Relaxed structures from a DFT study of these cases:
- the reaction O-H* + HfCp(NMe2)3 → O-Hf(NMe2)3* + CpH (HfCp(NMe2)3 = (cyclopentadienyl)tris(dimethylamido)hafnium) on amorphous HfO2 with 6.7 OH per nm²
- the reaction O-H* + HfCp(NMe2)3 → O-Hf(C5H5)(NMe2)2* + HNMe2 (HfCp(NMe2)3 = (cyclopentadienyl)tris(dimethylamido)hafnium) on amorphous HfO2 with 6.7 OH per nm²
- the reaction HfCp(NMe2)3 → Hf(C5H5)(NMe2)2* + NMe2* (HfCp(NMe2)3 = (cyclopentadienyl)tris(dimethylamido)hafnium) on amorphous HfO2 with 6.7 OH per nm²
- (cyclopentadienyl)tris(dimethylamido)hafnium adsorbed on amorphous HfO2 with 6.7 OH per nm²

They can include metastable forms and reference structures, such as a clean host or a free molecule. Learned potentials proposed many of the starting structures, and made any amorphous part.

A slab (C9H30Hf29N2O63), relaxed in r2SCAN+rVV10 with the first 49 atoms held:
133
Lattice="11.0452 0 0 -0.3012 10.8186 0 0 0 35" pbc="T T F"
H 3.936 6.808 6
O 4.147 7.473 6.655
H 0.503 1.544 7.021
H 2.618 3.776 7.005
O 1.034 0.885 7.479
O 1.971 3.436 7.627
H 6.892 8.544 7.691
O 1.544 9.102 7.869
O 9.528 8.735 8.066
Hf 3.057 7.979 8.209
H 4.377 10.627 8.22
O 2.018 6.307 8.3
O 4.565 9.685 8.311
O 6.901 8.257 8.61
Hf -0.088 9.996 8.559
O 10.165 4.413 8.75
Hf 2.333 1.742 8.914
O 4.261 1.958 8.916
Hf 1.026 4.792 8.981
H 6.879 6.044 8.958
O 9.872 0.572 9.287
O 6.962 5.309 9.578
O 7.571 2.533 9.751
Hf 8.725 8.243 9.782
O 1.72 0.124 9.932
Hf 5.617 9.168 10.042
O 1.548 3.061 10.13
Hf 8.717 4.309 10.109
O 3.958 7.954 10.117
Hf 5.618 2.347 10.356
O 9.403 6.454 10.389
O 10.53 9.066 10.431
O 5.564 0.263 10.567
Hf 8.797 1.012 10.78
O 7.66 9.826 10.836
O 0.983 5.385 10.872
O 5.046 4.194 10.951
O 6.887 7.56 10.973
O 9.74 2.813 11.216
Hf 6.206 5.764 11.69
O 1.466 8.172 11.661
Hf 0.733 10.249 11.7
Hf -0.152 6.857 11.828
Hf 0.517 3.438 11.92
O 7.726 4.499 11.956
O 4.279 2.079 12.061
O 6.846 1.814 12.203
Hf 3.387 7.977 12.179
O 5.192 9.052 12.168
O 9.965 0.161 12.259
O 0.983 1.478 12.342
O 4.173 6.117 12.328
O 2.801 10.181 12.549
Hf 5.141 0.299 12.641
O 10.299 5.041 12.598
Hf 4.023 3.996 12.781
O 9.412 8.095 12.816
Hf 7.385 8.69 12.751
O 2.078 3.881 13.144
O 6.756 6.881 13.455
O 6.695 10.456 13.495
Hf 7.486 3.131 13.591
O 5.792 4.269 13.578
O 0.462 9.909 13.735
O 0.42 6.865 13.916
Hf 10.79 1.059 13.988
O 8.861 1.727 14.246
O -0.074 3.154 14.227
O 3.035 8.125 14.25
O 4.433 0.2 14.53
Hf 10.257 5.156 14.583
O 8.295 4.725 14.79
H 5.756 5.002 14.798
Hf 10.185 8.601 14.764
Hf 2.278 10.108 14.759
O 7.912 8.739 14.884
O 3.206 5.209 14.962
Hf 7.9 0.149 15.139
O 1.571 1.228 15.071
O 6.588 1.898 15.119
Hf 1.86 3.319 15.139
O 3.911 2.884 15.17
Hf 7.479 6.665 15.367
Hf 1.958 6.802 15.379
O 9.613 10.514 15.385
O 9.508 6.838 15.628
O 5.839 5.428 15.731
O 0.774 5.051 15.821
O 1.003 8.615 15.868
Hf 4.934 1.41 16.131
Hf 4.233 4.617 16.704
O 3.146 10.696 16.695
O 6.21 10.724 16.703
H 7.932 3.509 16.779
H 5.97 9.841 17.011
O 2.383 3.572 17.206
O 3.053 6.418 17.167
O 6.915 7.29 17.23
H 2.593 10.711 17.481
O 5.038 2.866 17.558
H 1.702 4.129 17.599
H 7.508 7.872 17.713
C 8.127 3.417 17.836
H 3.176 6.894 17.99
H 7.977 1.22 18.205
H 5.866 6.045 18.195
O 5.309 5.258 18.369
H 8.342 5.54 18.475
C 8.153 2.217 18.581
C 8.331 4.492 18.738
H 3.487 1.628 18.909
H 4.121 0.043 19.442
Hf 6.063 3.449 19.364
C 3.96 1.096 19.736
C 8.363 2.55 19.939
C 8.476 3.955 20.036
N 5.191 1.738 20.13
H 6.736 6.124 20.545
H 3.236 1.077 20.566
H 8.44 1.849 20.755
H 8.626 4.514 20.947
H 6.131 0.076 21.065
N 5.546 4.466 21.089
H 5.164 6.546 21.228
C 5.728 1.074 21.303
C 5.997 5.826 21.293
H 6.519 1.663 21.767
H 4.194 3.117 21.947
H 4.952 0.929 22.069
C 4.592 4.115 22.116
H 3.743 4.818 22.134
H 6.458 5.959 22.285
H 5.043 4.145 23.121

A slab (C9H30Hf29N2O63), relaxed in r2SCAN+rVV10 with the first 49 atoms held:
133
Lattice="11.0452 0 0 -0.3012 10.8186 0 0 0 35" pbc="T T F"
H 3.936 6.808 6
O 4.146 7.474 6.655
H 0.503 1.544 7.021
H 2.618 3.776 7.005
O 1.034 0.885 7.479
O 1.971 3.436 7.627
H 6.892 8.544 7.691
O 1.544 9.102 7.87
O 9.528 8.735 8.066
Hf 3.057 7.979 8.209
H 4.377 10.627 8.22
O 2.018 6.307 8.3
O 4.565 9.685 8.312
O 6.901 8.256 8.61
Hf -0.088 9.996 8.558
O 10.165 4.413 8.75
Hf 2.333 1.742 8.914
O 4.261 1.958 8.916
Hf 1.026 4.792 8.981
H 6.879 6.044 8.958
O 9.872 0.572 9.287
O 6.962 5.309 9.578
O 7.57 2.533 9.751
Hf 8.725 8.243 9.782
O 1.72 0.124 9.932
Hf 5.617 9.168 10.042
O 1.548 3.061 10.13
Hf 8.717 4.309 10.109
O 3.958 7.954 10.117
Hf 5.618 2.347 10.356
O 9.403 6.454 10.39
O 10.53 9.066 10.431
O 5.564 0.263 10.567
Hf 8.797 1.012 10.78
O 7.66 9.826 10.836
O 0.983 5.385 10.872
O 5.046 4.194 10.951
O 6.887 7.56 10.973
O 9.74 2.813 11.216
Hf 6.206 5.764 11.69
O 1.466 8.172 11.661
Hf 0.732 10.249 11.7
Hf -0.152 6.857 11.828
Hf 0.517 3.438 11.92
O 7.726 4.499 11.956
O 4.279 2.08 12.061
O 6.846 1.814 12.203
Hf 3.387 7.977 12.179
O 5.192 9.052 12.168
O 9.963 0.163 12.261
O 0.984 1.479 12.344
O 4.174 6.118 12.331
O 2.797 10.183 12.548
Hf 5.143 0.299 12.64
O 10.297 5.042 12.598
Hf 7.385 8.689 12.749
Hf 4.025 3.991 12.789
O 9.412 8.097 12.815
O 2.076 3.898 13.143
O 6.759 6.881 13.457
O 6.699 10.456 13.488
Hf 7.486 3.133 13.59
O 5.797 4.28 13.581
O 0.46 9.909 13.735
O 0.418 6.868 13.916
Hf 10.789 1.061 13.988
O -0.072 3.155 14.223
O 3.029 8.125 14.25
O 8.864 1.732 14.253
O 4.439 0.171 14.531
Hf 10.257 5.156 14.583
O 8.298 4.721 14.801
H 5.761 5.001 14.807
Hf 10.182 8.603 14.762
Hf 2.272 10.105 14.761
O 7.914 8.742 14.882
O 3.208 5.222 14.97
Hf 7.9 0.148 15.134
O 1.567 1.227 15.073
O 6.58 1.894 15.095
O 3.904 2.88 15.127
Hf 1.862 3.317 15.133
Hf 7.479 6.668 15.37
Hf 1.953 6.805 15.379
O 9.614 10.516 15.387
O 9.509 6.84 15.627
O 5.843 5.43 15.741
O 0.774 5.05 15.82
O 1.002 8.62 15.869
Hf 4.928 1.406 16.108
Hf 4.229 4.638 16.71
O 3.131 10.724 16.705
O 6.22 10.747 16.702
H 8.124 3.38 16.803
H 5.988 9.876 17.047
O 2.39 3.568 17.199
O 3.047 6.432 17.176
O 6.919 7.304 17.228
O 5.032 2.884 17.497
H 2.539 10.802 17.46
H 1.703 4.12 17.59
H 7.501 7.91 17.694
C 8.24 3.371 17.878
H 3.138 6.913 18.001
H 5.86 6.005 18.261
H 8.295 1.203 18.374
O 5.304 5.216 18.408
H 8.173 5.539 18.386
C 8.323 2.231 18.704
C 8.252 4.513 18.716
Hf 6.106 3.305 19.271
H 3.833 0.271 19.41
H 3.606 2.025 19.559
H 5.642 10.105 19.611
N 5.601 1.36 19.809
C 4.169 1.173 19.95
H 7.355 0.233 20.103
C 8.389 2.667 20.054
C 8.357 4.08 20.058
C 6.275 0.153 20.211
H 4.787 6.01 20.449
H 8.447 2.036 20.928
H 8.376 4.711 20.933
H 3.874 1.038 21.002
N 5.281 4.047 21.023
C 4.9 5.408 21.348
H 5.763 10.712 21.262
H 3.946 5.426 21.897
H 5.643 5.896 22.001
H 5.662 2.264 22.081
C 5.381 3.3 22.266
H 4.425 3.308 22.812
H 6.132 3.741 22.943

A slab (H14Hf28O63), relaxed in r2SCAN+rVV10 with the first 49 atoms held:
105
Lattice="11.0452 0 0 -0.3012 10.8186 0 0 0 35" pbc="T T F"
H 3.936 6.808 6
O 4.146 7.474 6.655
H 0.503 1.544 7.021
H 2.618 3.776 7.006
O 1.034 0.885 7.479
O 1.971 3.436 7.627
H 6.892 8.544 7.691
O 1.544 9.102 7.87
O 9.528 8.735 8.066
Hf 3.057 7.979 8.209
H 4.377 10.627 8.22
O 2.018 6.307 8.3
O 4.565 9.685 8.312
O 6.901 8.256 8.61
Hf -0.088 9.996 8.558
O 10.165 4.413 8.75
Hf 2.333 1.742 8.914
O 4.261 1.958 8.916
Hf 1.026 4.792 8.981
H 6.879 6.044 8.958
O 9.872 0.572 9.287
O 6.962 5.309 9.578
O 7.57 2.533 9.751
Hf 8.725 8.243 9.782
O 1.72 0.124 9.932
Hf 5.617 9.168 10.042
O 1.548 3.061 10.13
Hf 8.717 4.309 10.109
O 3.958 7.954 10.117
Hf 5.618 2.347 10.356
O 9.403 6.454 10.39
O 10.53 9.066 10.431
O 5.564 0.263 10.567
Hf 8.797 1.012 10.78
O 7.66 9.826 10.836
O 0.983 5.385 10.872
O 5.046 4.194 10.951
O 6.887 7.56 10.973
O 9.74 2.813 11.216
Hf 6.206 5.764 11.69
O 1.466 8.172 11.661
Hf 0.732 10.249 11.7
Hf -0.152 6.857 11.828
Hf 0.517 3.438 11.92
O 7.726 4.499 11.956
O 4.279 2.08 12.061
O 6.846 1.814 12.203
Hf 3.387 7.977 12.179
O 5.192 9.052 12.168
O 9.969 0.174 12.258
O 0.995 1.489 12.348
O 4.177 6.122 12.34
Hf 5.156 0.298 12.632
O 10.287 5.043 12.592
O 2.791 10.19 12.553
Hf 4.035 3.973 12.805
O 9.408 8.104 12.806
Hf 7.382 8.685 12.751
O 2.074 3.968 13.15
O 6.76 6.881 13.464
O 6.708 10.46 13.479
Hf 7.484 3.146 13.589
O 5.801 4.298 13.593
O 0.448 9.915 13.73
O 0.399 6.87 13.913
Hf 10.788 1.07 13.989
O -0.063 3.159 14.207
O 3.009 8.121 14.247
O 8.86 1.741 14.271
O 4.473 0.074 14.537
Hf 10.246 5.152 14.576
O 8.295 4.714 14.824
Hf 10.16 8.612 14.753
Hf 2.251 10.088 14.76
H 5.723 4.997 14.877
O 7.913 8.75 14.877
O 6.546 1.888 15.035
O 3.879 2.824 14.976
Hf 7.893 0.154 15.134
O 1.554 1.234 15.082
Hf 1.875 3.337 15.123
O 3.218 5.253 15.068
Hf 7.477 6.661 15.383
Hf 1.916 6.809 15.373
O 9.607 10.525 15.388
O 9.506 6.844 15.619
O 0.756 5.033 15.821
O 5.827 5.438 15.794
O 0.987 8.644 15.857
Hf 4.874 1.422 15.987
O 6.519 0.012 16.724
O 3.101 10.774 16.701
Hf 4.202 4.835 16.877
H 6.007 9.964 17.093
O 2.456 3.554 17.191
O 2.853 6.513 17.233
O 6.978 7.35 17.226
H 2.768 0.111 17.407
O 5.058 2.921 17.473
H 1.743 4.049 17.614
H 7.632 7.871 17.698
H 3.021 7.048 18.011
H 5.705 3.039 18.172
H 5.767 6.281 18.307
O 5.086 5.6 18.447

A slab (C6H31Hf29N3O63), relaxed in r2SCAN+rVV10 with the first 49 atoms held:
132
Lattice="11.0452 0 0 -0.3012 10.8186 0 0 0 35" pbc="T T F"
H 3.936 6.808 6
O 4.146 7.474 6.655
H 0.503 1.544 7.021
H 2.618 3.776 7.006
O 1.034 0.885 7.479
O 1.971 3.436 7.627
H 6.892 8.544 7.691
O 1.544 9.102 7.87
O 9.528 8.735 8.066
Hf 3.057 7.979 8.209
H 4.377 10.627 8.22
O 2.018 6.307 8.3
O 4.565 9.685 8.312
O 6.901 8.256 8.61
Hf -0.088 9.996 8.558
O 10.165 4.413 8.75
Hf 2.333 1.742 8.914
O 4.261 1.958 8.916
Hf 1.026 4.792 8.981
H 6.879 6.044 8.958
O 9.872 0.572 9.287
O 6.962 5.309 9.578
O 7.57 2.533 9.751
Hf 8.725 8.243 9.782
O 1.72 0.124 9.932
Hf 5.617 9.168 10.042
O 1.548 3.061 10.13
Hf 8.717 4.309 10.109
O 3.958 7.954 10.117
Hf 5.618 2.347 10.356
O 9.403 6.454 10.39
O 10.53 9.066 10.431
O 5.564 0.263 10.567
Hf 8.797 1.012 10.78
O 7.66 9.826 10.836
O 0.983 5.385 10.872
O 5.046 4.194 10.951
O 6.887 7.56 10.973
O 9.74 2.813 11.216
Hf 6.206 5.764 11.69
O 1.466 8.172 11.661
Hf 0.732 10.249 11.7
Hf -0.152 6.857 11.828
Hf 0.517 3.438 11.92
O 7.726 4.499 11.956
O 4.279 2.08 12.061
O 6.846 1.814 12.203
Hf 3.387 7.977 12.179
O 5.192 9.052 12.168
O 9.97 0.174 12.256
O 1 1.491 12.35
O 4.18 6.123 12.345
Hf 5.16 0.298 12.632
O 10.288 5.045 12.597
O 2.788 10.19 12.555
Hf 7.384 8.696 12.745
Hf 4.042 3.962 12.812
O 9.41 8.104 12.797
O 2.076 4 13.151
O 6.75 6.893 13.473
O 6.705 10.467 13.478
Hf 7.493 3.149 13.589
O 5.809 4.303 13.602
O 0.446 9.912 13.731
O 0.387 6.875 13.923
Hf 10.782 1.067 13.989
O -0.064 3.159 14.195
O 3.002 8.118 14.246
O 8.858 1.739 14.274
O 4.476 0.061 14.537
Hf 10.234 5.154 14.583
O 8.295 4.703 14.824
Hf 10.148 8.612 14.754
O 7.936 8.771 14.845
Hf 2.249 10.085 14.757
O 3.873 2.809 14.899
H 5.793 4.892 14.93
O 6.545 1.899 15.041
Hf 7.894 0.148 15.14
O 1.541 1.238 15.084
Hf 1.871 3.329 15.103
O 3.242 5.27 15.111
Hf 7.442 6.706 15.385
Hf 1.904 6.814 15.37
O 9.614 10.531 15.395
O 9.481 6.847 15.623
O 0.764 5.018 15.818
O 5.886 5.335 15.854
O 0.992 8.641 15.867
Hf 4.861 1.432 15.965
O 3.365 0.01 16.694
O 6.51 0.001 16.706
Hf 4.204 4.86 16.884
O 6.717 7.631 17.001
H 6.086 9.918 17.045
O 2.555 3.467 17.142
O 2.838 6.545 17.247
H 2.688 0.243 17.336
O 5.133 2.964 17.453
H 6.22 7.09 17.633
H 1.898 3.853 17.734
H 6.035 3.114 17.753
H 2.808 7.119 18.022
O 5.08 5.655 18.506
H 4.412 8.745 18.54
H 2.841 9.439 18.959
H 0.687 4.405 19.144
C 3.76 9.006 19.377
H 1.067 6.066 19.608
H 2.323 2.602 19.757
C 1.163 5.025 19.925
H 4.257 9.794 19.961
N 2.547 4.674 20.149
Hf 4.171 5.934 20.181
N 3.47 7.838 20.185
C 2.691 3.284 20.539
H 3.743 3.036 20.713
H 6.213 3.859 20.654
H 0.553 4.884 20.831
H 1.608 8.52 20.94
C 2.577 8.138 21.291
H 2.141 3.059 21.465
C 6.305 4.341 21.633
H 7.353 4.66 21.74
N 5.389 5.457 21.746
H 2.369 7.235 21.881
H 3.005 8.886 21.973
H 6.114 3.574 22.399
C 5.512 6.13 23.018
H 4.823 6.978 23.077
H 6.528 6.52 23.177
H 5.287 5.458 23.86

A slab (C6H31Hf29N3O63), relaxed in r2SCAN+rVV10 with the first 49 atoms held:
132
Lattice="11.0452 0 0 -0.3012 10.8186 0 0 0 35" pbc="T T F"
H 3.936 6.808 6
O 4.146 7.474 6.655
H 0.503 1.544 7.021
H 2.618 3.776 7.006
O 1.034 0.885 7.479
O 1.971 3.436 7.627
H 6.892 8.544 7.691
O 1.544 9.102 7.87
O 9.528 8.735 8.066
Hf 3.057 7.979 8.209
H 4.377 10.627 8.22
O 2.018 6.307 8.3
O 4.565 9.685 8.312
O 6.901 8.256 8.61
Hf -0.088 9.996 8.558
O 10.165 4.413 8.75
Hf 2.333 1.742 8.914
O 4.261 1.958 8.916
Hf 1.026 4.792 8.981
H 6.879 6.044 8.958
O 9.872 0.572 9.287
O 6.962 5.309 9.578
O 7.57 2.533 9.751
Hf 8.725 8.243 9.782
O 1.72 0.124 9.932
Hf 5.617 9.168 10.042
O 1.548 3.061 10.13
Hf 8.717 4.309 10.109
O 3.958 7.954 10.117
Hf 5.618 2.347 10.356
O 9.403 6.454 10.39
O 10.53 9.066 10.431
O 5.564 0.263 10.567
Hf 8.797 1.012 10.78
O 7.66 9.826 10.836
O 0.983 5.385 10.872
O 5.046 4.194 10.951
O 6.887 7.56 10.973
O 9.74 2.813 11.216
Hf 6.206 5.764 11.69
O 1.466 8.172 11.661
Hf 0.732 10.249 11.7
Hf -0.152 6.857 11.828
Hf 0.517 3.438 11.92
O 7.726 4.499 11.956
O 4.279 2.08 12.061
O 6.846 1.814 12.203
Hf 3.387 7.977 12.179
O 5.192 9.052 12.168
O 9.958 0.167 12.264
O 0.985 1.481 12.343
O 4.175 6.115 12.336
O 2.792 10.181 12.546
Hf 5.153 0.299 12.635
O 10.296 5.041 12.596
Hf 7.388 8.701 12.74
Hf 4.033 3.989 12.789
O 9.41 8.094 12.795
O 2.083 3.914 13.156
O 6.741 6.891 13.463
O 6.697 10.462 13.482
Hf 7.489 3.133 13.599
O 5.792 4.269 13.603
O 0.451 9.908 13.731
O 0.393 6.871 13.922
Hf 10.788 1.064 13.992
O -0.069 3.157 14.22
O 3.014 8.115 14.244
O 8.863 1.732 14.267
O 4.443 0.123 14.528
Hf 10.233 5.155 14.581
O 8.29 4.707 14.8
Hf 10.16 8.603 14.756
O 7.943 8.767 14.836
Hf 2.255 10.088 14.76
H 5.805 4.884 14.907
O 3.215 5.225 15.036
Hf 7.908 0.137 15.138
O 1.563 1.229 15.077
O 6.565 1.878 15.076
Hf 1.866 3.325 15.142
O 3.892 2.852 15.151
Hf 7.432 6.702 15.363
Hf 1.926 6.807 15.376
O 9.625 10.525 15.399
O 9.469 6.843 15.626
O 0.753 5.041 15.827
O 5.89 5.326 15.832
O 0.994 8.627 15.866
Hf 4.913 1.373 16.057
O 3.108 10.723 16.705
O 6.234 10.732 16.701
Hf 4.206 4.707 16.806
O 6.649 7.641 16.957
H 6.117 9.808 16.99
H 8.14 2.963 17.208
O 2.399 3.567 17.226
O 2.934 6.468 17.193
H 2.788 0.007 17.432
O 5.072 2.846 17.532
H 6.032 7.126 17.496
H 1.714 4.138 17.595
H 8.062 4.652 17.685
H 3.099 6.966 17.995
H 5.876 2.979 18.138
C 8.217 3.639 18.073
H 9.245 3.585 18.462
O 5.02 5.509 18.479
H 7.483 1.226 18.941
N 7.23 3.323 19.099
H 7.029 8.138 19.462
C 7.487 2.023 19.7
H 8.759 7.881 19.665
Hf 6.206 4.963 19.895
H 3.911 3.238 20.087
H 8.464 1.991 20.202
C 7.782 7.761 20.154
H 6.718 1.793 20.44
N 7.524 6.378 20.487
H 9.542 5.9 20.941
H 7.782 8.394 21.053
C 4.026 3.377 21.168
C 8.534 5.83 21.375
H 3.093 3.816 21.549
N 5.177 4.21 21.469
H 4.127 2.377 21.617
H 8.345 4.766 21.579
H 8.551 6.346 22.347
C 5.35 4.403 22.89
H 6.22 5.031 23.092
H 4.474 4.892 23.341
H 5.491 3.446 23.414

A slab (C11H37Hf29N3O63), relaxed in r2SCAN+rVV10 with the first 49 atoms held:
143
Lattice="11.0452 0 0 -0.3012 10.8186 0 0 0 35" pbc="T T F"
H 3.936 6.808 6
O 4.146 7.474 6.655
H 0.503 1.544 7.021
H 2.618 3.776 7.006
O 1.034 0.885 7.479
O 1.971 3.436 7.627
H 6.892 8.544 7.691
O 1.544 9.102 7.87
O 9.528 8.735 8.066
Hf 3.057 7.979 8.209
H 4.377 10.627 8.22
O 2.018 6.307 8.3
O 4.565 9.685 8.312
O 6.901 8.256 8.61
Hf -0.088 9.996 8.558
O 10.165 4.413 8.75
Hf 2.333 1.742 8.914
O 4.261 1.958 8.916
Hf 1.026 4.792 8.981
H 6.879 6.044 8.958
O 9.872 0.572 9.287
O 6.962 5.309 9.578
O 7.57 2.533 9.751
Hf 8.725 8.243 9.782
O 1.72 0.124 9.932
Hf 5.617 9.168 10.042
O 1.548 3.061 10.13
Hf 8.717 4.309 10.109
O 3.958 7.954 10.117
Hf 5.618 2.347 10.356
O 9.403 6.454 10.39
O 10.53 9.066 10.431
O 5.564 0.263 10.567
Hf 8.797 1.012 10.78
O 7.66 9.826 10.836
O 0.983 5.385 10.872
O 5.046 4.194 10.951
O 6.887 7.56 10.973
O 9.74 2.813 11.216
Hf 6.206 5.764 11.69
O 1.466 8.172 11.661
Hf 0.732 10.249 11.7
Hf -0.152 6.857 11.828
Hf 0.517 3.438 11.92
O 7.726 4.499 11.956
O 4.279 2.08 12.061
O 6.846 1.814 12.203
Hf 3.387 7.977 12.179
O 5.192 9.052 12.168
O 9.975 0.167 12.23
O 0.996 1.484 12.342
O 4.176 6.119 12.337
O 2.781 10.157 12.543
Hf 5.229 0.3 12.648
O 10.282 5.044 12.578
Hf 4.029 3.977 12.781
O 9.392 8.102 12.833
Hf 7.361 8.728 12.8
O 2.076 3.94 13.156
O 6.769 6.876 13.468
Hf 7.469 3.12 13.605
O 5.785 4.302 13.6
O 6.681 10.45 13.61
O 0.44 9.89 13.715
O 0.408 6.849 13.907
Hf 10.753 1.055 13.951
O 8.844 1.737 14.244
O -0.081 3.155 14.173
O 3.018 8.126 14.262
O 4.364 0.212 14.478
Hf 10.254 5.129 14.557
Hf 2.231 10.092 14.712
O 8.292 4.715 14.8
H 5.739 5.005 14.832
Hf 10.145 8.584 14.758
O 3.201 5.284 15.021
O 7.901 8.669 14.977
O 1.532 1.234 15.066
O 6.51 1.944 15.096
O 3.865 2.921 15.099
Hf 1.835 3.307 15.118
Hf 7.512 6.624 15.347
O 9.626 10.48 15.298
Hf 7.951 0.246 15.387
Hf 1.901 6.826 15.366
O 9.53 6.792 15.635
O 0.75 5.022 15.824
O 5.83 5.444 15.774
O 0.97 8.626 15.861
Hf 4.845 1.401 16.004
O 5.931 10.637 16.608
H 10.637 1.284 16.741
Hf 4.163 4.757 16.744
H 5.536 9.761 16.654
O 3.061 10.71 16.677
H 9.858 2.879 16.837
N 8.583 1.209 17.216
O 2.398 3.564 17.196
O 2.931 6.482 17.198
C 9.877 1.86 17.269
O 7.176 7.061 17.421
H 2.421 10.802 17.388
O 4.991 2.916 17.527
H 1.691 4.102 17.571
H 6.355 6.575 17.738
H -0.115 9.996 17.771
H 9.673 5.872 17.914
H 5.852 2.976 17.956
H 3.054 6.925 18.039
H 7.573 2.848 18.111
H 8.865 4.331 18.189
H 6.812 1.245 18.328
C 7.77 1.759 18.256
H 10.231 1.971 18.309
H 1.016 8.009 18.291
H 9.295 10.304 18.329
O 5.079 5.645 18.39
C 10.235 9.818 18.602
C 9.438 5.119 18.685
N 10.073 8.391 18.822
H 10.402 4.694 18.999
H 5.547 5.083 19.013
C 0.326 7.811 19.12
H 8.258 1.693 19.247
Hf 8.258 7.536 19.157
H 5.184 8.245 19.246
H 6.911 10.294 19.176
H 0.268 6.735 19.277
H 10.647 10.315 19.497
N 8.713 5.701 19.807
C 6.019 8.393 19.913
C 6.934 9.475 19.878
H 0.755 8.262 20.029
H 7.908 3.888 20.526
C 8.491 4.755 20.87
C 6.431 7.502 20.923
C 7.906 9.259 20.886
H 8.747 9.899 21.102
H 5.95 6.57 21.175
H 9.441 4.364 21.26
C 7.606 8.03 21.519
H 7.953 5.223 21.693
H 8.175 7.576 22.316

A slab (C11H37Hf29N3O63), relaxed in r2SCAN+rVV10 with the first 49 atoms held:
143
Lattice="11.0452 0 0 -0.3012 10.8186 0 0 0 35" pbc="T T F"
H 3.936 6.808 6
O 4.146 7.474 6.655
H 0.503 1.544 7.021
H 2.618 3.776 7.006
O 1.034 0.885 7.479
O 1.971 3.436 7.627
H 6.892 8.544 7.691
O 1.544 9.102 7.87
O 9.528 8.735 8.066
Hf 3.057 7.979 8.209
H 4.377 10.627 8.22
O 2.018 6.307 8.3
O 4.565 9.685 8.312
O 6.901 8.256 8.61
Hf -0.088 9.996 8.558
O 10.165 4.413 8.75
Hf 2.333 1.742 8.914
O 4.261 1.958 8.916
Hf 1.026 4.792 8.981
H 6.879 6.044 8.958
O 9.872 0.572 9.287
O 6.962 5.309 9.578
O 7.57 2.533 9.751
Hf 8.725 8.243 9.782
O 1.72 0.124 9.932
Hf 5.617 9.168 10.042
O 1.548 3.061 10.13
Hf 8.717 4.309 10.109
O 3.958 7.954 10.117
Hf 5.618 2.347 10.356
O 9.403 6.454 10.39
O 10.53 9.066 10.431
O 5.564 0.263 10.567
Hf 8.797 1.012 10.78
O 7.66 9.826 10.836
O 0.983 5.385 10.872
O 5.046 4.194 10.951
O 6.887 7.56 10.973
O 9.74 2.813 11.216
Hf 6.206 5.764 11.69
O 1.466 8.172 11.661
Hf 0.732 10.249 11.7
Hf -0.152 6.857 11.828
Hf 0.517 3.438 11.92
O 7.726 4.499 11.956
O 4.279 2.08 12.061
O 6.846 1.814 12.203
Hf 3.387 7.977 12.179
O 5.192 9.052 12.168
O 9.969 0.185 12.26
O 1.005 1.496 12.361
O 4.177 6.139 12.354
O 10.281 5.05 12.604
O 2.782 10.189 12.577
Hf 5.158 0.31 12.651
Hf 4.037 3.948 12.799
O 9.413 8.109 12.821
Hf 7.381 8.686 12.755
O 2.058 4.09 13.139
O 6.78 6.878 13.455
O 6.709 10.463 13.485
Hf 7.438 3.17 13.592
O 5.79 4.364 13.607
O 0.435 9.914 13.732
O 0.422 6.851 13.933
Hf 10.756 1.069 13.994
O -0.053 3.157 14.18
O 8.832 1.772 14.315
O 3.01 8.096 14.264
O 4.476 0.066 14.563
O 3.829 2.742 14.595
Hf 10.273 5.15 14.593
Hf 2.25 10.087 14.747
Hf 10.156 8.62 14.762
O 8.3 4.729 14.852
O 7.889 8.733 14.898
O 6.469 1.915 14.985
H 5.579 5.186 15.004
O 1.514 1.222 15.09
Hf 1.891 3.326 15.052
Hf 7.833 0.191 15.154
O 3.218 5.16 15.29
Hf 7.506 6.657 15.37
Hf 1.936 6.815 15.412
O 9.564 10.528 15.383
O 9.541 6.845 15.627
Hf 4.719 1.575 15.928
O 0.782 4.973 15.858
O 5.756 5.63 15.887
O 0.984 8.641 15.867
O 3.332 0.044 16.688
O 6.445 0.143 16.73
O 2.928 3.034 16.955
H 6.347 3.384 17.049
Hf 4.156 4.957 17.104
O 5.414 3.188 17.193
H 5.922 10.131 17.165
H 2.614 0.247 17.295
O 2.915 6.712 17.259
O 7.257 7.239 17.332
H 2.445 2.804 17.754
H 8.031 7.62 17.753
H 3.065 7.253 18.08
H 4.01 9.525 18.103
H 6.14 6.45 18.155
H 1.486 4.878 18.296
O 5.344 5.95 18.492
H 5.407 8.531 18.551
C 4.518 9.032 18.939
H 1.878 9.077 18.984
C 1.89 4.556 19.261
N 3.366 4.627 19.27
H 3.635 2.502 19.434
H 1.534 3.532 19.451
N 3.628 8.068 19.58
H 4.841 9.816 19.643
H 5.065 3.47 19.739
C 3.983 3.443 19.889
H 7.566 5.591 19.914
C 2.355 8.7 19.9
H 1.439 5.196 20.022
H 7.102 8.218 20.106
Hf 4.428 6.332 20.387
H 1.68 7.981 20.362
H 2.477 9.552 20.586
C 7.021 6.081 20.706
C 6.762 7.461 20.796
H 3.789 3.361 20.965
H 2.171 4.078 21.761
C 6.371 5.441 21.785
N 2.897 6.063 21.797
H 6.38 4.381 21.998
C 5.976 7.686 21.954
H 3.329 8.068 22.34
H 5.63 8.647 22.305
C 2.139 4.976 22.371
H 1.078 5.243 22.5
C 5.744 6.44 22.57
C 2.754 7.206 22.685
H 1.703 7.527 22.746
H 2.518 4.711 23.372
H 5.182 6.27 23.474
H 3.08 6.979 23.714
